Relaxed structures: I4/mmm Na2HgO2(001) on P42/mnm SnO2(100)

4 cells of Na2HgO2(001) on 3 of SnO2(100), with [1-10] along [010]; the film is strained by +1.5% and +0.3% in the plane and +0.0% along its normal. The learned potential PET-MAD placed the film on the substrate, for up to three pairs of terminations. DFT then relaxed up to 6 Å on each side of the interface, with the rest of the substrate held and the rest of the film rigid, and the same atoms of each slab alone.

The interface (12 Hg, 24 Na, 72 O and 24 Sn atoms), relaxed in r2SCAN+rVV10:
132
Lattice="0 4.7519 0 -9.6145 0 0 0 0 53.76" pbc="T T F"
O -6.41 1.725 7.347
O -3.206 1.725 7.347
O -0.001 1.725 7.347
Sn -8.013 2.321 8.381
Sn -4.808 2.321 8.381
Sn -1.603 2.321 8.381
O -6.41 3.425 9.24
O -3.205 3.425 9.24
O 0 3.425 9.24
O -8.013 0.973 9.898
O -4.809 0.973 9.898
O -1.604 0.973 9.898
Sn -6.411 0.005 10.783
Sn -3.206 0.005 10.783
Sn -0.001 0.005 10.783
O -8.013 3.822 11.691
O -4.809 3.822 11.691
O -1.604 3.822 11.691
O -6.41 1.451 12.242
O -3.205 1.451 12.242
O 0 1.451 12.242
Sn -8.012 2.376 13.155
Sn -4.807 2.376 13.155
Sn -1.602 2.376 13.155
O -6.41 3.3 14.078
O -3.205 3.3 14.078
O 0 3.3 14.078
O -8.012 0.923 14.607
O -4.807 0.923 14.607
O -1.602 0.923 14.607
Sn -6.41 0 15.531
Sn -3.205 0 15.531
Sn 0 0 15.531
O -8.012 3.828 16.454
O -4.807 3.828 16.454
O -1.602 3.828 16.454
O -6.41 1.452 16.983
O -3.205 1.452 16.983
O 0 1.452 16.983
Sn -8.012 2.376 17.907
Sn -4.807 2.376 17.907
Sn -1.602 2.376 17.907
O -6.41 3.3 18.83
O -3.205 3.3 18.83
O 0 3.3 18.83
O -8.012 0.923 19.359
O -4.807 0.923 19.359
O -1.602 0.923 19.359
Sn -6.41 0 20.283
Sn -3.205 0 20.283
Sn 0 0 20.283
O -8.012 3.828 21.213
O -4.804 3.833 21.212
O -1.606 3.833 21.212
O -9.613 1.437 21.76
O -6.41 1.437 21.759
O -3.205 1.447 21.753
Sn -8.012 2.371 22.659
Sn -4.803 2.382 22.652
Sn -1.606 2.381 22.652
O -6.404 3.334 23.563
O -3.204 3.332 23.607
O -0.005 3.334 23.561
O -4.814 1.042 24.192
O -1.594 1.042 24.194
O -8.012 1.052 24.238
Sn -9.611 4.684 25.048
Sn -6.412 4.687 25.049
Sn -3.204 4.745 25.062
O -8.011 3.993 26.068
O -4.806 4.205 26.185
O -1.603 4.198 26.183
Na -7.984 3.027 28.308
Na -3.171 3.034 28.336
Na -5.52 0.533 28.42
Na -0.831 0.534 28.423
O -7.981 0.629 28.828
O -3.175 0.631 28.839
O -5.583 2.934 28.885
O -0.765 2.935 28.884
Hg -7.984 0.627 30.794
Hg -3.179 0.626 30.81
Hg -5.591 2.957 30.846
Hg -0.764 2.958 30.846
O -7.988 0.611 32.78
O -3.181 0.611 32.791
O -5.586 2.986 32.826
O -0.776 2.986 32.825
Na -5.586 0.606 33.167
Na -0.775 0.607 33.167
Na -7.988 2.988 33.165
Na -3.18 2.988 33.168
Na -7.987 0.609 35.106
Na -3.18 0.609 35.106
Na -5.584 2.985 35.106
Na -0.777 2.985 35.106
O -5.584 0.609 35.475
O -0.777 0.609 35.475
O -7.987 2.985 35.475
O -3.18 2.985 35.475
Hg -5.587 0.607 37.47
Hg -0.78 0.607 37.47
Hg -7.99 2.983 37.47
Hg -3.183 2.983 37.47
O -5.584 0.609 39.466
O -0.777 0.609 39.466
O -7.987 2.985 39.466
O -3.18 2.985 39.466
Na -7.987 0.609 39.834
Na -3.18 0.609 39.834
Na -5.584 2.985 39.834
Na -0.776 2.985 39.834
Na -5.584 0.609 41.76
Na -0.777 0.609 41.76
Na -7.987 2.985 41.76
Na -3.18 2.985 41.76
O -7.99 0.608 42.115
O -3.182 0.608 42.115
O -5.586 2.984 42.115
O -0.779 2.984 42.115
Hg -7.987 0.607 44.097
Hg -3.18 0.607 44.097
Hg -5.584 2.983 44.097
Hg -0.776 2.983 44.097
O -7.978 0.61 46.088
O -3.171 0.61 46.088
O -5.574 2.986 46.088
O -0.767 2.986 46.088
Na -5.577 0.611 46.397
Na -0.77 0.611 46.397
Na -7.981 2.987 46.397
Na -3.174 2.987 46.397

The strained slab of I4/mmm Na2HgO2(001) alone (12 Hg, 24 Na and 24 O atoms), relaxed in r2SCAN+rVV10:
60
Lattice="0 4.7519 0 -9.6145 0 0 0 0 32" pbc="T T F"
Na -5.574 0.601 7.062
Na -0.766 0.601 7.063
Na -7.977 2.977 7.062
Na -3.171 2.977 7.062
O -7.976 0.601 7.38
O -3.169 0.601 7.38
O -5.573 2.977 7.38
O -0.765 2.977 7.38
Hg -7.982 0.6 9.361
Hg -3.175 0.601 9.361
Hg -5.578 2.976 9.361
Hg -0.771 2.976 9.362
O -7.988 0.6 11.338
O -3.18 0.6 11.338
O -5.584 2.976 11.338
O -0.777 2.976 11.338
Na -5.584 0.6 11.71
Na -0.777 0.6 11.71
Na -7.987 2.975 11.709
Na -3.179 2.976 11.709
Na -7.988 0.604 13.637
Na -3.181 0.604 13.637
Na -5.585 2.98 13.637
Na -0.777 2.98 13.637
O -5.585 0.603 14.006
O -0.777 0.603 14.006
O -7.988 2.979 14.006
O -3.181 2.979 14.006
Hg -5.588 0.601 16.002
Hg -0.78 0.601 16.002
Hg -7.991 2.977 16.002
Hg -3.184 2.977 16.002
O -5.585 0.603 17.997
O -0.777 0.603 17.997
O -7.988 2.979 17.997
O -3.181 2.979 17.997
Na -7.988 0.603 18.366
Na -3.181 0.603 18.366
Na -5.585 2.979 18.366
Na -0.777 2.979 18.366
Na -5.585 0.604 20.291
Na -0.777 0.604 20.291
Na -7.988 2.98 20.291
Na -3.181 2.98 20.291
O -7.991 0.603 20.646
O -3.183 0.603 20.646
O -5.587 2.979 20.646
O -0.78 2.979 20.646
Hg -7.988 0.601 22.629
Hg -3.181 0.601 22.629
Hg -5.585 2.977 22.629
Hg -0.777 2.977 22.629
O -7.979 0.604 24.62
O -3.172 0.604 24.62
O -5.575 2.98 24.62
O -0.768 2.98 24.62
Na -5.578 0.605 24.929
Na -0.771 0.605 24.929
Na -7.982 2.981 24.929
Na -3.174 2.981 24.929
